Relaxed point defects in TiS2 (R-3m)

Each is one defect in a periodic cell, named by the atoms that it adds and removes. Nearby atoms may have rearranged, and its site needn't be the most stable one. Unless it was free, the lattice is the bulk crystal's, which may come from another functional.

One interstitial Fe atom (FeS32Ti16, atomic moments summing to 3.8 μB), loosely relaxed in r2SCAN+rVV10:
49
Lattice="6.8203 -3.9377 -6.3034 0 7.8754 -6.3034 6.8203 3.9377 6.3034" pbc="T T T"
Fe 8.532 4.943 -9.183
S 8.529 2.935 -7.806
S 6.804 5.92 -7.794
S 10.256 5.922 -7.793
S 6.802 -0.007 -7.703
S 5.099 2.945 -7.733
S 3.392 5.898 -7.714
Ti 8.53 4.903 -6.397
Ti 5.111 -0.976 -6.266
Ti 8.529 -0.954 -6.321
Ti 3.409 1.958 -6.295
Ti 6.783 1.962 -6.311
Ti 5.101 4.881 -6.305
S 5.133 6.866 -4.957
S 11.926 6.867 -4.956
S 6.863 -2.009 -4.872
S 5.128 0.985 -4.873
S 8.53 1.002 -4.928
S 3.424 3.931 -4.883
S 6.838 3.935 -4.937
S 10.221 3.935 -4.936
S 1.709 6.934 -4.894
S 8.529 6.861 -4.944
S 1.709 1.006 -1.436
S 5.124 1.031 -1.399
S 8.53 1.015 -1.42
S 11.935 1.03 -1.398
S 3.437 3.931 -1.399
S 6.823 3.947 -1.39
S 10.236 3.948 -1.389
S 5.14 6.883 -1.429
S 8.53 6.898 -1.397
S 6.847 9.836 -1.408
Ti 3.424 -0.014 -0.075
Ti 6.845 0.046 0.01
Ti 10.214 0.047 0.012
Ti 5.126 2.962 0.037
Ti 8.529 2.979 0.018
Ti 3.457 5.9 -0.008
Ti 6.832 5.896 0.007
Ti 5.137 8.819 0
Ti 8.53 8.819 0.01
S 3.376 1.928 1.432
S 6.83 1.946 1.429
S 10.229 1.947 1.43
S 5.111 4.924 1.429
S 8.53 4.911 1.428
S 6.817 7.868 1.42
Ti 6.814 3.925 6.229

One interstitial Fe atom (FeS32Ti16, charge +1, atomic moments summing to 3 μB), loosely relaxed in r2SCAN+rVV10:
49
Lattice="6.8203 -3.9377 -6.3034 0 7.8754 -6.3034 6.8203 3.9377 6.3034" pbc="T T T"
Fe 8.532 4.934 -9.211
S 8.529 2.934 -7.801
S 6.806 5.918 -7.801
S 10.256 5.918 -7.8
S 6.798 -0.009 -7.701
S 5.1 2.939 -7.72
S 3.388 5.894 -7.714
Ti 8.53 4.903 -6.406
Ti 5.109 -0.978 -6.277
Ti 3.409 1.957 -6.284
Ti 6.78 1.961 -6.293
Ti 5.099 4.884 -6.301
S 5.139 6.871 -4.959
S 8.53 6.864 -4.951
S 11.921 6.872 -4.958
S 6.86 -2.005 -4.882
S 5.124 0.985 -4.869
S 8.529 1.002 -4.929
S 3.424 3.934 -4.879
S 6.839 3.941 -4.939
S 10.22 3.94 -4.936
S 1.709 6.95 -4.894
S 1.711 1.001 -1.437
S 5.124 1.031 -1.403
S 8.529 1.019 -1.417
S 11.935 1.03 -1.403
S 3.442 3.928 -1.395
S 6.827 3.947 -1.388
S 10.233 3.947 -1.386
S 5.14 6.876 -1.415
S 8.53 6.895 -1.384
S 6.85 9.833 -1.407
Ti 3.427 -0.02 -0.083
Ti 6.844 0.047 0.009
Ti 10.21 0.045 0.008
Ti 1.707 2.983 -0.034
Ti 5.129 2.961 0.029
Ti 8.528 2.984 0.02
Ti 3.461 5.9 0.011
Ti 6.836 5.893 0.018
Ti 5.139 8.821 0.005
Ti 8.53 8.818 0.018
S 3.377 1.93 1.421
S 6.831 1.95 1.425
S 10.228 1.949 1.422
S 5.114 4.924 1.434
S 8.53 4.912 1.436
S 6.817 7.871 1.425
Ti 6.807 3.922 6.223

One interstitial Fe atom (FeS32Ti16, charge +3, atomic moments summing to 4.6 μB), loosely relaxed in r2SCAN+rVV10:
49
Lattice="6.8203 -3.9377 -6.3034 0 7.8754 -6.3034 6.8203 3.9377 6.3034" pbc="T T T"
Fe 8.531 4.919 -9.252
S 8.53 3.024 -7.787
S 6.874 5.89 -7.79
S 10.185 5.891 -7.789
S 6.787 -0.01 -7.712
S 5.101 2.943 -7.723
S 3.398 5.89 -7.718
Ti 6.75 1.941 -6.298
Ti 5.067 4.886 -6.299
Ti 8.532 4.919 -6.156
S 8.531 1.013 -4.972
S 5.148 6.871 -4.968
S 11.912 6.87 -4.967
S 6.882 -2.013 -4.874
S 5.118 0.985 -4.88
S 3.414 3.936 -4.888
S 6.808 3.928 -4.903
S 10.251 3.926 -4.904
S 1.71 6.948 -4.879
S 8.53 6.906 -4.901
S 1.71 0.988 -1.449
S 5.125 1.021 -1.411
S 8.53 1.022 -1.423
S 11.935 1.022 -1.408
S 3.448 3.927 -1.41
S 6.834 3.937 -1.399
S 10.225 3.937 -1.397
S 5.14 6.881 -1.421
S 8.531 6.892 -1.4
S 6.841 9.83 -1.413
Ti 3.427 -0.011 -0.077
Ti 1.71 2.977 -0.076
Ti 6.837 0.055 -0.012
Ti 10.218 0.056 -0.01
Ti 5.16 2.967 0.004
Ti 8.531 2.973 0.028
Ti 11.905 2.966 0.009
Ti 3.487 5.878 0.003
Ti 6.847 5.89 0.002
Ti 10.21 5.889 0.004
Ti 5.176 8.823 0.004
Ti 8.533 8.822 0
S 3.353 1.925 1.428
S 6.816 1.954 1.418
S 10.239 1.954 1.419
S 5.122 4.92 1.421
S 8.529 4.924 1.433
S 6.825 7.873 1.415
Ti 6.807 3.926 6.23

One interstitial Cl atom (ClS32Ti16, charge -1), loosely relaxed in r2SCAN+rVV10:
49
Lattice="6.8203 -3.9377 -6.3034 0 7.8754 -6.3034 6.8203 3.9377 6.3034" pbc="T T T"
Ti 6.827 3.938 -12.556
S 6.801 0.03 -7.8
S 8.516 2.972 -7.76
S 3.412 5.9 -7.752
S 6.815 5.899 -7.757
S 5.111 2.986 -7.74
S 10.212 5.895 -7.621
Ti 6.808 1.983 -6.34
Ti 1.724 4.916 -6.312
Ti 8.498 4.917 -6.328
Ti 11.928 4.899 -6.258
Ti 5.108 4.952 -6.321
Ti 10.237 7.875 -6.255
S 8.494 0.981 -4.98
S 6.789 -1.936 -4.947
S 5.114 0.993 -4.942
S 3.428 3.926 -4.906
S 6.805 3.927 -4.915
S 10.192 3.93 -4.907
S 1.715 6.865 -4.902
S 5.115 6.905 -4.949
S 8.506 6.863 -4.911
S 11.93 6.896 -4.864
S 1.647 0.946 -1.495
S 8.576 0.948 -1.505
S 10.249 3.968 -1.494
S 11.931 0.985 -1.372
S 8.528 6.912 -1.449
S 5.115 6.952 -1.446
S 5.112 1.11 -1.276
S 3.517 3.895 -1.307
S 6.709 3.897 -1.31
S 6.843 9.831 -1.307
Ti 1.675 2.957 -0.152
Ti 8.542 2.956 -0.158
Ti 3.392 0.006 -0.067
Ti 6.855 0.007 -0.08
Ti 11.931 2.962 -0.084
Ti 3.388 5.922 -0.06
Ti 6.842 5.922 -0.051
Ti 10.24 5.92 -0.033
Ti 5.115 2.946 0.463
S 3.088 1.844 1.342
S 7.152 1.837 1.339
S 8.552 4.915 1.326
S 10.263 2.001 1.354
S 5.109 5.187 1.386
S 6.852 7.865 1.401
Cl 5.134 2.757 2.836

One interstitial Cl atom (ClS32Ti16, charge +1), loosely relaxed in r2SCAN+rVV10:
49
Lattice="6.8203 -3.9377 -6.3034 0 7.8754 -6.3034 6.8203 3.9377 6.3034" pbc="T T T"
S 5.051 2.932 -7.766
S 3.318 5.946 -7.833
S 6.772 -0.032 -7.744
S 6.859 5.849 -7.652
S 8.456 3.041 -7.595
S 10.116 5.884 -7.629
Ti 4.956 4.988 -6.523
Ti 6.758 1.835 -6.427
Ti 8.498 -1.029 -6.267
Ti 3.372 1.999 -6.275
Ti 8.544 4.922 -5.988
S 8.505 0.986 -4.982
S 3.331 3.99 -4.975
S 5.042 6.872 -4.997
S 6.789 -1.989 -4.857
S 5.109 0.995 -4.907
S 10.502 3.736 -4.935
Cl 6.455 3.933 -4.913
S 1.673 6.872 -4.945
S 11.912 6.871 -4.919
S 8.458 7.038 -4.88
S 8.967 4.162 -3.763
S 5.079 0.977 -1.479
S 3.328 3.848 -1.513
S 8.494 6.866 -1.46
S 6.77 9.904 -1.491
S 1.647 1.001 -1.422
S 8.505 1.011 -1.435
S 11.898 1.012 -1.401
S 6.814 3.923 -1.445
S 5.069 6.914 -1.449
S 10.22 3.927 -1.297
Ti 3.387 5.743 -0.221
Ti 6.743 -0.025 -0.091
Ti 5.149 2.91 -0.078
Ti 8.467 8.847 -0.103
Ti 5.157 8.967 -0.112
Ti 3.331 0.027 -0.015
Ti 10.149 0.004 -0.026
Ti 13.596 0.029 0.018
Ti 8.501 2.954 0.029
Ti 6.786 5.91 -0.04
Ti 11.878 2.907 0.05
S 5.072 4.865 1.303
S 6.832 7.883 1.327
S 3.382 1.951 1.382
S 6.742 1.955 1.371
S 10.188 1.964 1.432
S 8.466 4.942 1.405

One interstitial Cl atom (ClS32Ti16, atomic moments summing to 0.8 μB), loosely relaxed in r2SCAN+rVV10:
49
Lattice="6.8203 -3.9377 -6.3034 0 7.8754 -6.3034 6.8203 3.9377 6.3034" pbc="T T T"
Cl 8.525 5.644 -9.026
S 6.8 0.003 -7.752
S 8.531 2.817 -7.773
S 5.079 2.952 -7.663
S 3.367 5.859 -7.657
S 6.437 5.982 -7.698
S 10.623 5.98 -7.7
Ti 8.529 4.965 -6.726
Ti 6.805 1.966 -6.309
Ti 6.778 7.888 -6.253
Ti 10.281 7.887 -6.255
Ti 1.708 4.903 -6.21
Ti 5.066 4.865 -6.14
Ti 11.991 4.867 -6.14
S 8.53 6.776 -5.057
S 6.808 -1.963 -5.009
S 6.928 3.958 -5.005
S 10.131 3.958 -5.004
S 8.53 0.939 -4.933
S 5.126 0.952 -4.911
S 1.709 6.908 -4.891
S 3.385 3.871 -4.814
S 5.089 6.897 -4.836
S 11.971 6.898 -4.836
S 1.71 0.95 -1.455
S 8.529 0.932 -1.395
S 5.117 0.987 -1.424
S 11.943 0.986 -1.427
S 3.441 3.94 -1.447
S 6.837 3.932 -1.441
S 10.22 3.931 -1.442
S 5.16 6.89 -1.359
S 8.529 6.887 -1.378
S 6.872 9.798 -1.353
Ti 8.529 2.907 -0.052
Ti 1.71 2.97 -0.091
Ti 3.401 -0.021 -0.046
Ti 5.124 2.949 -0.036
Ti 11.935 2.949 -0.041
Ti 3.436 5.904 -0.004
Ti 6.845 5.86 -0.007
Ti 10.215 5.86 -0.007
S 3.43 1.973 1.299
S 6.829 1.964 1.407
S 10.23 1.965 1.403
S 5.114 4.89 1.396
S 8.53 4.855 1.394
S 6.854 7.81 1.489
Ti 6.839 3.918 6.256
